Relaxed structures from a DFT study of these cases:
- tricarbonyl(trimethylenemethane)ruthenium adsorbed on a full inhibitor layer of acetic acid (bound by AcOH + OH* → C2H3O2* + H2O; 4.5 per nm²) on hydroxylated monoclinic ZrO2(-111), with 4.5 bridging OH per nm²
- the reaction [C2H3O2]* + Ru(tmm)(CO)3 → [C2H3O2]Ru(tmm)(CO)2* + CO (Ru(tmm)(CO)3 = tricarbonyl(trimethylenemethane)ruthenium) at a full inhibitor layer of acetic acid (bound by AcOH + OH* → C2H3O2* + H2O; 4.5 per nm²) on hydroxylated monoclinic ZrO2(-111), with 4.5 bridging OH per nm²
- the reaction Ru(tmm)(CO)3 → Ru(tmm)(CO)2* + CO (Ru(tmm)(CO)3 = tricarbonyl(trimethylenemethane)ruthenium) at a full inhibitor layer of acetic acid (bound by AcOH + OH* → C2H3O2* + H2O; 4.5 per nm²) on hydroxylated monoclinic ZrO2(-111), with 4.5 bridging OH per nm²
- tricarbonyl(trimethylenemethane)ruthenium adsorbed on a full inhibitor layer of acetic acid (bound by AcOH + OH* → C2H3O2* + H2O; 4.5 per nm²), less one molecule per cell, on hydroxylated monoclinic ZrO2(-111), with 4.5 bridging OH per nm²
- the reaction O-H* + Ru(tmm)(CO)3 → O-Ru(CO)3(tmm·H)* (Ru(tmm)(CO)3 = tricarbonyl(trimethylenemethane)ruthenium) at a full inhibitor layer of acetic acid (bound by AcOH + OH* → C2H3O2* + H2O; 4.5 per nm²), less one molecule per cell, on hydroxylated monoclinic ZrO2(-111), with 4.5 bridging OH per nm²
- the reaction [C2H3O2]* + Ru(tmm)(CO)3 → [C2H3O2]Ru(tmm)(CO)2* + CO (Ru(tmm)(CO)3 = tricarbonyl(trimethylenemethane)ruthenium) at a full inhibitor layer of acetic acid (bound by AcOH + OH* → C2H3O2* + H2O; 4.5 per nm²), less one molecule per cell, on hydroxylated monoclinic ZrO2(-111), with 4.5 bridging OH per nm²
- the reaction Ru(tmm)(CO)3 → Ru(tmm)(CO)2* + CO (Ru(tmm)(CO)3 = tricarbonyl(trimethylenemethane)ruthenium) at a full inhibitor layer of acetic acid (bound by AcOH + OH* → C2H3O2* + H2O; 4.5 per nm²), less one molecule per cell, on hydroxylated monoclinic ZrO2(-111), with 4.5 bridging OH per nm²

They can include metastable forms and reference structures, such as a clean host or a free molecule. Learned potentials proposed many of the starting structures, and made any amorphous part.

A slab (C19H30O87RuZr36), relaxed in r2SCAN+rVV10 with the first 45 atoms held:
173
Lattice="11.9703 0 0 -4.9808 11.1149 0 0 0 30" pbc="T T F"
H 0.136 2.003 6.001
H 6.455 5.707 6.001
H 0.808 9.414 6
H 7.439 2.711 6.131
H 1.79 6.416 6.131
H -3.862 10.115 6.135
O -0.314 2.757 6.399
O 6.005 6.461 6.4
O 0.357 10.167 6.4
O 7.946 3.331 6.665
O 2.297 7.037 6.664
O -3.355 10.739 6.665
O 10.665 0.424 7.316
O 5.014 4.129 7.315
O -0.636 7.834 7.316
O 4.149 0.677 7.63
O 8.146 0.699 7.563
Zr 9.684 2.355 7.648
O -1.501 4.382 7.631
O 2.496 4.404 7.561
Zr 4.033 6.059 7.648
O -3.155 8.109 7.562
O 4.819 8.087 7.63
Zr -1.617 9.764 7.648
Zr 3.741 2.632 8.046
Zr -1.91 6.337 8.046
Zr 4.411 10.042 8.046
Zr 6.226 0.108 8.101
Zr 0.575 3.813 8.1
Zr 6.894 7.518 8.101
O 1.751 2.014 8.175
O 8.07 5.719 8.178
O 2.42 9.424 8.178
Zr 0.501 0.4 8.405
Zr 6.821 4.106 8.405
Zr 1.17 7.811 8.405
O 5.89 2.14 8.743
O 0.24 5.845 8.743
O 6.559 9.55 8.743
O -0.659 2.231 9.026
O 5.661 5.936 9.027
O 0.01 9.641 9.027
O 8.57 3.07 9.241
O 2.919 6.775 9.241
O -2.731 10.48 9.241
O 3.799 3.003 9.99
O -1.843 6.724 9.987
O 4.465 10.434 9.978
O 6.678 0.191 10.318
O 1.03 3.897 10.321
O 7.345 7.601 10.311
O 0.244 0.321 10.542
O 6.565 4.021 10.541
O 0.912 7.72 10.544
Zr 5.545 2.034 10.858
Zr -0.099 5.749 10.877
Zr 6.215 9.452 10.873
O -1.403 4.174 11.041
O 4.911 7.869 11.046
O 4.246 0.464 11.057
Zr 6.049 6.048 11.146
Zr 0.402 9.747 11.149
Zr -0.267 2.337 11.166
Zr 8.625 3.549 11.237
Zr 2.967 7.229 11.259
Zr -2.693 10.946 11.269
O 9.748 1.742 11.42
O 4.094 5.43 11.393
O -1.545 9.149 11.414
Zr 8.449 0.154 11.583
Zr 2.783 3.873 11.584
Zr -2.863 7.591 11.573
O 8.128 5.58 11.845
O 1.81 1.86 11.873
O 2.471 9.26 11.861
O 7.306 1.999 12.094
O 1.645 5.688 12.126
O -3.999 9.401 12.085
O 5.177 10.316 12.431
O 4.559 2.924 12.464
O -1.108 6.633 12.476
O -0.183 2.848 13.185
O 6.119 6.475 13.176
O 0.474 10.218 13.183
O 8.942 3.672 13.431
O 3.306 7.308 13.441
O -2.344 11.034 13.464
O 8.073 0.044 13.691
O 2.461 3.75 13.663
O -3.168 7.509 13.66
Zr 7.842 5.471 13.944
Zr 1.529 1.749 13.977
Zr 2.241 9.112 13.964
O 0.211 0.215 14.068
O 0.884 7.597 14.246
Zr 7.702 2.062 14.273
O 6.57 3.895 14.322
Zr 4.547 3.307 14.432
Zr 2.054 5.716 14.411
Zr -3.642 9.45 14.406
Zr 5.222 10.763 14.445
Zr -1.111 7.066 14.452
O 6.401 8.869 14.581
O 5.78 1.472 14.696
Zr -1.333 3.65 14.701
O 0.067 5.236 14.742
Zr 5.006 7.317 14.723
Zr -0.624 11.009 14.686
O 9.743 1.654 14.763
O 4.151 5.298 14.848
O -1.542 9.127 14.992
O 3.289 1.712 15.112
O -2.389 5.49 15.06
O 3.964 9.157 15.054
O 6.894 6.35 15.736
O 1.219 9.973 15.71
O 0.556 2.72 15.778
O 2.504 6.942 16.215
O 8.344 7.934 16.347
O 2.044 4.288 16.352
O -3.889 10.429 16.396
O 7.894 2.514 16.464
C 7.675 6.937 16.608
O 5.88 10.811 16.558
C 1.159 3.477 16.653
O 9.92 3.412 16.773
O 4.595 7.144 16.921
C 1.286 10.534 16.855
O 4.958 3.293 16.998
C 6.992 10.455 17.039
C 3.381 6.88 17.13
O -0.881 7.377 17.135
H 3.314 11.053 17.057
O 5.248 0.053 17.243
C 8.883 2.83 17.189
C 2.563 10.49 17.616
C -0.893 8.373 17.734
H 2.939 9.47 17.676
H 8.336 5.37 17.829
C 5.323 3.071 18.042
C 7.75 6.285 17.951
C 0.686 3.394 18.07
H 0.008 4.239 18.222
H 0.142 2.473 18.258
H 6.75 6.012 18.286
C 2.963 6.474 18.508
C 6.968 9.982 18.469
O 2.207 0.879 18.572
H 1.88 6.436 18.583
H 6.163 9.248 18.557
H 2.436 10.929 18.6
C -2.06 11.093 18.594
C 8.84 2.48 18.65
H 1.53 3.498 18.749
H 3.367 5.476 18.693
H 8.249 6.933 18.669
H 9.399 1.548 18.775
H -4.053 9.538 18.757
Ru -0.661 9.85 18.887
H 7.819 2.327 18.993
H 6.731 10.815 19.134
H 9.341 3.246 19.24
H 3.387 7.149 19.253
H 1.922 9.255 20.028
H 0.872 7.754 20.112
C 0.927 8.835 20.109
H 5.899 0.358 20.606
H -1.478 7.899 20.706
C -1.388 8.979 20.716
C -0.039 10.976 20.718
C -0.071 9.554 20.833
H 4.157 0.444 21.185
H -2.226 9.508 21.155

A slab (C18H30O86RuZr36), relaxed in r2SCAN+rVV10 with the first 45 atoms held:
171
Lattice="11.9703 0 0 -4.9808 11.1149 0 0 0 30" pbc="T T F"
H 0.136 2.003 6.001
H 6.455 5.707 6.001
H 0.808 9.414 6
H 7.439 2.711 6.131
H 1.79 6.416 6.131
H -3.862 10.115 6.135
O -0.314 2.757 6.399
O 6.005 6.461 6.4
O 0.357 10.167 6.4
O 7.946 3.331 6.665
O 2.297 7.037 6.664
O -3.355 10.739 6.665
O 10.665 0.424 7.316
O 5.014 4.129 7.315
O -0.636 7.834 7.316
O 4.149 0.677 7.63
O 8.146 0.699 7.563
Zr 9.684 2.355 7.648
O -1.501 4.382 7.631
O 2.496 4.404 7.561
Zr 4.033 6.059 7.648
O -3.155 8.109 7.562
O 4.819 8.087 7.63
Zr -1.617 9.764 7.648
Zr 3.741 2.632 8.046
Zr -1.91 6.337 8.046
Zr 4.411 10.042 8.046
Zr 6.226 0.108 8.101
Zr 0.575 3.813 8.1
Zr 6.894 7.518 8.101
O 1.751 2.014 8.175
O 8.07 5.719 8.178
O 2.42 9.424 8.178
Zr 0.501 0.4 8.405
Zr 6.821 4.106 8.405
Zr 1.17 7.811 8.405
O 5.89 2.14 8.743
O 0.24 5.845 8.743
O 6.559 9.55 8.743
O -0.659 2.231 9.026
O 5.661 5.936 9.027
O 0.01 9.641 9.027
O 8.57 3.07 9.241
O 2.919 6.775 9.241
O -2.731 10.48 9.241
O 3.799 3.004 9.988
O -1.843 6.726 9.987
O 4.465 10.433 9.979
O 6.679 0.189 10.318
O 1.028 3.896 10.32
O 7.344 7.602 10.312
O 0.244 0.321 10.543
O 6.565 4.02 10.54
O 0.913 7.722 10.544
Zr 5.548 2.031 10.851
Zr -0.1 5.751 10.877
Zr 6.215 9.452 10.874
O -1.403 4.174 11.04
O 4.91 7.869 11.047
O 4.246 0.464 11.055
Zr 6.049 6.048 11.146
Zr -0.268 2.336 11.167
Zr 8.626 3.549 11.237
Zr 0.402 9.748 11.152
Zr 2.966 7.227 11.261
Zr -2.692 10.947 11.269
O 9.747 1.742 11.42
O 4.094 5.428 11.394
O -1.544 9.151 11.416
Zr 8.45 0.152 11.584
Zr 2.776 3.875 11.578
Zr -2.862 7.593 11.574
O 8.129 5.582 11.842
O 1.81 1.861 11.873
O 2.471 9.257 11.866
O 7.306 1.999 12.092
O 1.643 5.689 12.123
O -3.997 9.403 12.086
O 5.178 10.318 12.432
O 4.552 2.918 12.454
O -1.106 6.636 12.476
O -0.183 2.844 13.186
O 6.119 6.478 13.174
O 0.474 10.223 13.188
O 8.948 3.671 13.427
O 3.307 7.299 13.446
O -2.34 11.04 13.47
O 8.074 0.047 13.691
O 2.464 3.754 13.659
O -3.167 7.509 13.66
Zr 7.844 5.471 13.938
Zr 1.531 1.75 13.978
Zr 2.242 9.11 13.967
O 0.213 0.215 14.068
Zr 7.703 2.067 14.267
O 6.563 3.898 14.281
O 0.888 7.594 14.257
Zr 4.552 3.304 14.406
Zr 2.056 5.713 14.424
Zr -3.641 9.451 14.411
Zr 5.222 10.766 14.448
Zr -1.109 7.064 14.456
O 6.402 8.87 14.582
O 5.782 1.483 14.713
Zr -1.331 3.648 14.705
O 0.067 5.233 14.735
Zr 5.01 7.318 14.725
Zr -0.623 11.01 14.697
O 9.738 1.655 14.774
O 4.16 5.283 14.874
O -1.54 9.127 14.991
O 3.966 9.158 15.05
O 3.295 1.724 15.119
O -2.389 5.486 15.06
O 6.902 6.348 15.73
O 1.222 9.974 15.707
O 0.556 2.715 15.772
O 2.526 6.938 16.223
O 8.347 7.937 16.339
O 7.89 2.631 16.418
O 2.029 4.293 16.353
O -3.888 10.431 16.404
C 7.694 6.928 16.595
O 5.881 10.814 16.556
C 1.167 3.457 16.653
O 9.949 3.422 16.797
O 4.617 7.161 16.923
C 1.268 10.537 16.852
C 6.985 10.431 17.035
H 8.229 0.087 17.051
C 3.412 6.857 17.131
O -0.88 7.332 17.093
O 5.206 0.012 17.242
C 8.859 2.918 17.179
H 3.012 9.568 17.611
C 2.555 10.557 17.599
C -0.883 8.317 17.712
H 8.588 5.476 17.79
C 7.826 6.25 17.921
C 0.734 3.319 18.079
H 0.191 2.394 18.244
H 6.888 5.778 18.207
H 0.066 4.16 18.284
C 6.935 9.89 18.44
C 3.024 6.37 18.491
H 6.144 9.137 18.467
C 8.714 2.63 18.648
H 3.47 5.381 18.618
H 1.946 6.284 18.575
H 2.414 10.952 18.6
O 2.155 0.737 18.736
H 1.597 3.392 18.736
H 8.176 6.949 18.678
H -4.086 9.449 18.732
C -2.076 10.983 18.687
H 9.255 1.703 18.857
H 7.668 2.5 18.92
Ru -0.636 9.767 18.889
H 6.662 10.684 19.137
H 9.177 3.419 19.238
H 3.432 7.023 19.263
H 1.992 9.185 19.931
H 0.966 7.668 20.007
C 1.006 8.748 20.032
H 5.954 0.255 20.608
H -1.363 7.757 20.678
C -1.29 8.837 20.715
C 0.026 10.856 20.731
C 0.02 9.432 20.807
H 4.228 0.297 21.237
H -2.122 9.34 21.195

A slab (C17H28O86RuZr36), relaxed in r2SCAN+rVV10 with the first 45 atoms held:
168
Lattice="11.9703 0 0 -4.9808 11.1149 0 0 0 30" pbc="T T F"
H 0.136 2.003 6.001
H 6.455 5.707 6.001
H 0.808 9.414 6
H 7.439 2.711 6.131
H 1.79 6.416 6.131
H -3.862 10.115 6.135
O -0.314 2.757 6.399
O 6.005 6.461 6.4
O 0.357 10.167 6.4
O 7.946 3.331 6.665
O 2.297 7.037 6.664
O -3.355 10.739 6.665
O 10.665 0.424 7.316
O 5.014 4.129 7.315
O -0.636 7.834 7.316
O 4.149 0.677 7.63
O 8.146 0.699 7.563
Zr 9.684 2.355 7.648
O -1.501 4.382 7.631
O 2.496 4.404 7.561
Zr 4.033 6.059 7.648
O -3.155 8.109 7.562
O 4.819 8.087 7.63
Zr -1.617 9.764 7.648
Zr 3.741 2.632 8.046
Zr -1.91 6.337 8.046
Zr 4.411 10.042 8.046
Zr 6.226 0.108 8.101
Zr 0.575 3.813 8.1
Zr 6.894 7.518 8.101
O 1.751 2.014 8.175
O 8.07 5.719 8.178
O 2.42 9.424 8.178
Zr 0.501 0.4 8.405
Zr 6.821 4.106 8.405
Zr 1.17 7.811 8.405
O 5.89 2.14 8.743
O 0.24 5.845 8.743
O 6.559 9.55 8.743
O -0.659 2.231 9.026
O 5.661 5.936 9.027
O 0.01 9.641 9.027
O 8.57 3.07 9.241
O 2.919 6.775 9.241
O -2.731 10.48 9.241
O 3.799 2.999 9.987
O -1.846 6.721 9.985
O 4.458 10.423 9.985
O 6.684 0.184 10.326
O 1.027 3.898 10.313
O 7.343 7.599 10.312
O 0.243 0.32 10.538
O 6.566 4.015 10.543
O 0.915 7.723 10.546
Zr 5.557 2.03 10.852
Zr -0.09 5.743 10.864
Zr 6.204 9.452 10.869
O -1.404 4.176 11.047
O 4.256 0.461 11.063
O 4.912 7.87 11.063
Zr -0.277 2.335 11.156
Zr 6.055 6.04 11.155
Zr 0.407 9.739 11.166
Zr -2.678 10.947 11.243
Zr 8.621 3.553 11.255
Zr 2.967 7.23 11.275
O 9.739 1.744 11.413
O 4.092 5.429 11.392
O -1.549 9.141 11.413
Zr 8.45 0.151 11.601
Zr 2.778 3.883 11.574
Zr -2.873 7.57 11.566
O 1.809 1.861 11.85
O 8.128 5.574 11.862
O 2.477 9.25 11.893
O 7.305 1.993 12.109
O 1.639 5.691 12.116
O -3.992 9.408 12.068
O 4.554 2.927 12.447
O 5.204 10.351 12.44
O -1.107 6.637 12.454
O -0.193 2.815 13.178
O 6.105 6.446 13.166
O 0.467 10.172 13.203
O -2.339 11.044 13.442
O 8.938 3.663 13.462
O 3.291 7.291 13.474
O 8.07 0.026 13.705
O 2.454 3.756 13.657
O -3.188 7.49 13.666
Zr 1.536 1.757 13.943
Zr 7.824 5.476 14.015
Zr 2.235 9.104 14.011
O 0.246 0.209 14.184
Zr 7.711 2.045 14.295
O 6.565 3.867 14.349
O 0.882 7.585 14.314
Zr -3.64 9.475 14.294
Zr 4.554 3.295 14.4
Zr 2.06 5.714 14.446
Zr -1.115 7.035 14.409
O 6.411 8.85 14.488
Zr 5.223 10.727 14.467
O 5.763 1.459 14.695
Zr -1.317 3.633 14.716
O 0.069 5.213 14.696
Zr -0.636 11.011 14.701
O 9.759 1.621 14.767
Zr 5.048 7.302 14.75
O 4.138 5.255 14.899
O -1.613 9.074 14.988
O 3.273 1.735 15.11
O -2.364 5.48 15.085
O 3.974 9.146 15.09
O 0.586 2.687 15.736
O 6.838 6.395 15.666
O 1.205 9.968 15.764
O 2.495 6.911 16.291
O 7.954 2.563 16.438
O 1.984 4.304 16.404
O -3.907 9.946 16.435
H 6.684 5.938 16.496
C 1.345 3.27 16.625
O 5.944 10.689 16.58
O 10.033 3.296 16.816
O 4.611 7.106 16.933
H -0.875 8.239 16.947
C 0.809 10.379 16.912
O -0.3 10.958 16.974
C 7.032 10.32 17.086
C 8.978 2.709 17.172
C 3.401 6.86 17.18
H 0.357 6.933 17.405
C -0.636 7.35 17.526
H -3.204 8.027 17.537
H 2.057 1.686 17.801
H 2.719 10.122 17.807
C 1.432 2.574 17.944
C -1.717 6.502 17.929
C 1.669 10.128 18.101
H 0.439 2.241 18.247
C -2.953 7.174 18.156
H 9.172 1.042 18.418
C 8.935 2.103 18.544
H 1.418 9.132 18.48
C 3.037 6.498 18.587
H 8.188 6.61 18.568
C 7.13 10.282 18.585
H 1.887 3.21 18.7
H 1.97 6.327 18.694
H -0.403 5.026 18.821
C -1.375 5.5 18.887
H 3.576 5.587 18.852
H 7.069 9.238 18.904
H -3.878 10.667 18.914
H 1.469 10.856 18.884
H 7.939 2.178 18.975
H 6.314 10.836 19.043
H 9.683 2.545 19.199
H -2.169 4.895 19.307
H 3.367 7.28 19.273
Ru -1.339 7.597 19.665
C -1.463 9.511 19.729
O -1.526 10.65 19.813
C 0.307 7.491 20.627
C -2.46 7.286 21.171
O 1.275 7.415 21.237
O -3.166 7.07 22.046

A slab (C17H28O86RuZr36), relaxed in r2SCAN+rVV10 with the first 45 atoms held:
168
Lattice="11.9703 0 0 -4.9808 11.1149 0 0 0 30" pbc="T T F"
H 0.136 2.003 6.001
H 6.455 5.707 6.001
H 0.808 9.414 6
H 7.439 2.711 6.131
H 1.79 6.416 6.131
H -3.862 10.115 6.135
O -0.314 2.757 6.399
O 6.005 6.461 6.4
O 0.357 10.167 6.4
O 7.946 3.331 6.665
O 2.297 7.037 6.664
O -3.355 10.739 6.665
O 10.665 0.424 7.316
O 5.014 4.129 7.315
O -0.636 7.834 7.316
O 4.149 0.677 7.63
O 8.146 0.699 7.563
Zr 9.684 2.355 7.648
O -1.501 4.382 7.631
O 2.496 4.404 7.561
Zr 4.033 6.059 7.648
O -3.155 8.109 7.562
O 4.819 8.087 7.63
Zr -1.617 9.764 7.648
Zr 3.741 2.632 8.046
Zr -1.91 6.337 8.046
Zr 4.411 10.042 8.046
Zr 6.226 0.108 8.101
Zr 0.575 3.813 8.1
Zr 6.894 7.518 8.101
O 1.751 2.014 8.175
O 8.07 5.719 8.178
O 2.42 9.424 8.178
Zr 0.501 0.4 8.405
Zr 6.821 4.106 8.405
Zr 1.17 7.811 8.405
O 5.89 2.14 8.743
O 0.24 5.845 8.743
O 6.559 9.55 8.743
O -0.659 2.231 9.026
O 5.661 5.936 9.027
O 0.01 9.641 9.027
O 8.57 3.07 9.241
O 2.919 6.775 9.241
O -2.731 10.48 9.241
O 3.801 3.001 9.986
O -1.847 6.725 9.982
O 4.459 10.424 9.987
O 6.685 0.186 10.327
O 1.027 3.896 10.313
O 7.343 7.602 10.311
O 0.242 0.319 10.538
O 6.566 4.015 10.544
O 0.916 7.726 10.546
Zr 5.558 2.03 10.85
Zr -0.093 5.747 10.865
Zr 6.205 9.453 10.871
O -1.403 4.176 11.046
O 4.255 0.46 11.057
O 4.912 7.872 11.058
Zr -0.277 2.335 11.156
Zr 6.056 6.043 11.156
Zr 0.406 9.742 11.167
Zr -2.679 10.946 11.245
Zr 8.622 3.556 11.253
Zr 2.968 7.232 11.273
O 9.737 1.745 11.413
O 4.095 5.428 11.398
O -1.547 9.144 11.417
Zr 8.451 0.152 11.602
Zr 2.778 3.881 11.568
Zr -2.873 7.573 11.567
O 1.808 1.859 11.85
O 8.129 5.578 11.86
O 2.475 9.254 11.895
O 7.305 1.995 12.113
O 1.645 5.691 12.109
O -3.993 9.41 12.075
O 4.544 2.909 12.444
O -1.116 6.638 12.444
O 5.206 10.352 12.445
O -0.203 2.792 13.181
O 6.113 6.467 13.163
O 0.47 10.193 13.207
O -2.339 11.043 13.448
O 8.947 3.671 13.457
O 3.301 7.297 13.468
O 8.072 0.036 13.708
O 2.454 3.754 13.652
O -3.188 7.493 13.671
Zr 1.535 1.756 13.942
Zr 7.827 5.482 14.011
Zr 2.236 9.108 14.009
O 0.248 0.207 14.202
Zr 7.709 2.061 14.289
O 6.551 3.879 14.282
O 0.886 7.587 14.258
Zr -3.639 9.477 14.314
Zr 4.551 3.299 14.393
Zr 2.055 5.718 14.422
Zr -1.113 7.044 14.406
O 6.415 8.849 14.509
Zr 5.218 10.734 14.474
O 0.069 5.199 14.634
O 5.771 1.473 14.739
Zr -1.319 3.638 14.717
Zr 5.048 7.306 14.747
Zr -0.637 11.013 14.708
O 9.742 1.63 14.808
O 4.139 5.255 14.894
O -1.614 9.075 15
O 3.272 1.735 15.114
O -2.362 5.491 15.092
O 3.974 9.151 15.089
O 0.583 2.695 15.737
O 6.83 6.371 15.682
O 1.184 9.957 15.774
O 2.488 6.928 16.263
O 7.967 2.807 16.37
O 1.972 4.329 16.386
H 6.598 5.84 16.448
O -3.913 9.958 16.477
C 1.347 3.287 16.613
O 5.933 10.702 16.569
O -0.438 7.009 16.818
O 10.069 3.394 16.86
O 4.597 7.096 16.935
C 0.741 10.282 16.931
O -0.352 10.888 16.998
C 7.024 10.375 17.095
C 8.931 2.958 17.178
C 3.384 6.849 17.157
H 2.062 1.692 17.766
C 1.462 2.593 17.931
C -0.632 6.845 17.936
H 8.473 6.927 18.004
H 2.592 10.182 17.959
C 1.546 9.917 18.13
H 1.511 8.831 18.242
H 0.473 2.286 18.268
H -2.319 9.063 18.42
C 8.699 2.579 18.613
H 1.935 6.269 18.639
C 3.004 6.442 18.551
C 7.091 10.455 18.597
H 1.95 3.224 18.67
H 9.288 1.683 18.823
H 7.647 2.373 18.797
H 3.535 5.518 18.786
H -3.892 10.762 18.933
H 11.308 0.017 18.972
H 6.897 9.456 18.995
H 1.158 10.392 19.027
C 8.609 6.686 19.054
H 9.06 3.364 19.275
H 3.334 7.199 19.265
H 8.084 5.81 19.416
C -2.215 8.767 19.458
Ru -1.215 6.799 19.734
C -3.054 7.732 19.979
H -1.85 9.531 20.136
C -0.854 4.96 20.161
O -0.616 3.877 20.442
C 0.317 7.505 20.632
O 1.206 7.98 21.176
C -2.732 7.299 21.305
H 8.722 6.438 21.711
H -2.393 8.034 22.024

A slab (C17H28O86RuZr36), relaxed in r2SCAN+rVV10 with the first 45 atoms held:
168
Lattice="11.9703 0 0 -4.9808 11.1149 0 0 0 30" pbc="T T F"
H 0.136 2.003 6.001
H 6.455 5.707 6.001
H 0.808 9.414 6
H 7.439 2.711 6.131
H 1.79 6.416 6.131
H -3.862 10.115 6.135
O -0.314 2.757 6.399
O 6.005 6.461 6.4
O 0.357 10.167 6.4
O 7.946 3.331 6.665
O 2.297 7.037 6.664
O -3.355 10.739 6.665
O 10.665 0.424 7.316
O 5.014 4.129 7.315
O -0.636 7.834 7.316
O 4.149 0.677 7.63
O 8.146 0.699 7.563
Zr 9.684 2.355 7.648
O -1.501 4.382 7.631
O 2.496 4.404 7.561
Zr 4.033 6.059 7.648
O -3.155 8.109 7.562
O 4.819 8.087 7.63
Zr -1.617 9.764 7.648
Zr 3.741 2.632 8.046
Zr -1.91 6.337 8.046
Zr 4.411 10.042 8.046
Zr 6.226 0.108 8.101
Zr 0.575 3.813 8.1
Zr 6.894 7.518 8.101
O 1.751 2.014 8.175
O 8.07 5.719 8.178
O 2.42 9.424 8.178
Zr 0.501 0.4 8.405
Zr 6.821 4.106 8.405
Zr 1.17 7.811 8.405
O 5.89 2.14 8.743
O 0.24 5.845 8.743
O 6.559 9.55 8.743
O -0.659 2.231 9.026
O 5.661 5.936 9.027
O 0.01 9.641 9.027
O 8.57 3.07 9.241
O 2.919 6.775 9.241
O -2.731 10.48 9.241
O 3.798 2.998 9.988
O -1.847 6.72 9.985
O 4.457 10.421 9.986
O 6.683 0.185 10.326
O 1.027 3.897 10.313
O 7.342 7.599 10.312
O 0.243 0.321 10.537
O 6.566 4.014 10.543
O 0.916 7.723 10.546
Zr 5.557 2.03 10.852
Zr -0.091 5.743 10.864
Zr 6.204 9.453 10.871
O 4.256 0.461 11.065
O -1.404 4.176 11.051
O 4.913 7.871 11.069
Zr -0.277 2.335 11.156
Zr 6.055 6.039 11.155
Zr 0.407 9.739 11.165
Zr -2.679 10.947 11.244
Zr 8.621 3.552 11.255
Zr 2.967 7.229 11.275
O 9.738 1.745 11.41
O 4.091 5.428 11.39
O -1.549 9.141 11.412
Zr 8.45 0.151 11.602
Zr 2.778 3.882 11.574
Zr -2.873 7.571 11.566
O 1.808 1.86 11.852
O 8.129 5.574 11.862
O 2.477 9.25 11.893
O 7.304 1.993 12.11
O 1.639 5.689 12.116
O -3.992 9.409 12.068
O 4.555 2.929 12.448
O 5.208 10.361 12.439
O -1.106 6.639 12.454
O -0.197 2.805 13.179
O 6.101 6.434 13.166
O 0.465 10.169 13.202
O -2.344 11.043 13.441
O 8.936 3.659 13.463
O 3.287 7.287 13.473
O 8.069 0.025 13.706
O 2.453 3.754 13.658
O -3.189 7.489 13.664
Zr 1.535 1.756 13.946
Zr 7.823 5.474 14.015
Zr 2.232 9.103 14.011
O 0.253 0.204 14.218
Zr 7.711 2.043 14.299
O 0.882 7.583 14.318
Zr -3.645 9.471 14.301
Zr 4.554 3.294 14.401
O 6.567 3.865 14.359
Zr 2.059 5.711 14.447
Zr -1.115 7.033 14.408
O 6.401 8.845 14.462
Zr 5.221 10.724 14.47
O 5.762 1.458 14.691
Zr -1.318 3.63 14.717
O 0.068 5.21 14.692
Zr 5.045 7.299 14.745
Zr -0.638 11.01 14.696
O 9.76 1.619 14.774
O 4.136 5.252 14.901
O -1.618 9.08 14.986
O 3.272 1.734 15.11
O -2.363 5.482 15.081
O 3.971 9.143 15.086
O 0.578 2.69 15.735
O 6.842 6.403 15.662
O 1.198 9.963 15.763
O 2.503 6.909 16.294
O 7.949 2.541 16.449
O 1.979 4.301 16.41
H 6.701 5.966 16.505
O -3.951 9.829 16.465
C 1.33 3.273 16.629
O 5.924 10.64 16.583
O 10.015 3.319 16.815
O 4.62 7.113 16.931
H -0.965 8.251 16.881
C 0.814 10.399 16.907
O -0.296 10.973 16.97
C 6.972 10.181 17.102
C 8.969 2.718 17.18
C 3.412 6.863 17.18
H 0.425 7.121 17.357
C -0.609 7.421 17.486
H -3.243 7.763 17.523
H 1.947 1.651 17.816
H 2.723 10.486 17.811
C 1.388 2.582 17.953
C -1.565 6.467 17.961
C 1.706 10.195 18.08
C -2.873 6.989 18.186
H 0.375 2.323 18.264
H 1.728 9.127 18.308
H 9.41 1.145 18.487
C 8.948 2.135 18.563
H 8.356 6.348 18.649
C 3.053 6.478 18.583
C 6.996 10.054 18.6
H 1.887 3.192 18.702
H 3.381 5.445 18.724
H 1.98 6.522 18.749
H 7.931 2.019 18.93
H -0.054 5.22 18.889
H 7.578 9.187 18.908
H 1.35 10.746 18.947
C -1.078 5.568 18.959
H 5.981 9.993 18.987
H -4.49 10.938 19.02
H 9.55 2.728 19.249
H 3.583 7.099 19.303
H -1.778 4.892 19.431
Ru -1.292 7.699 19.622
C -1.665 9.584 19.573
O -1.883 10.706 19.588
C 0.381 7.888 20.524
O 1.375 8.003 21.083
C -2.314 7.342 21.19
O -2.955 7.091 22.104
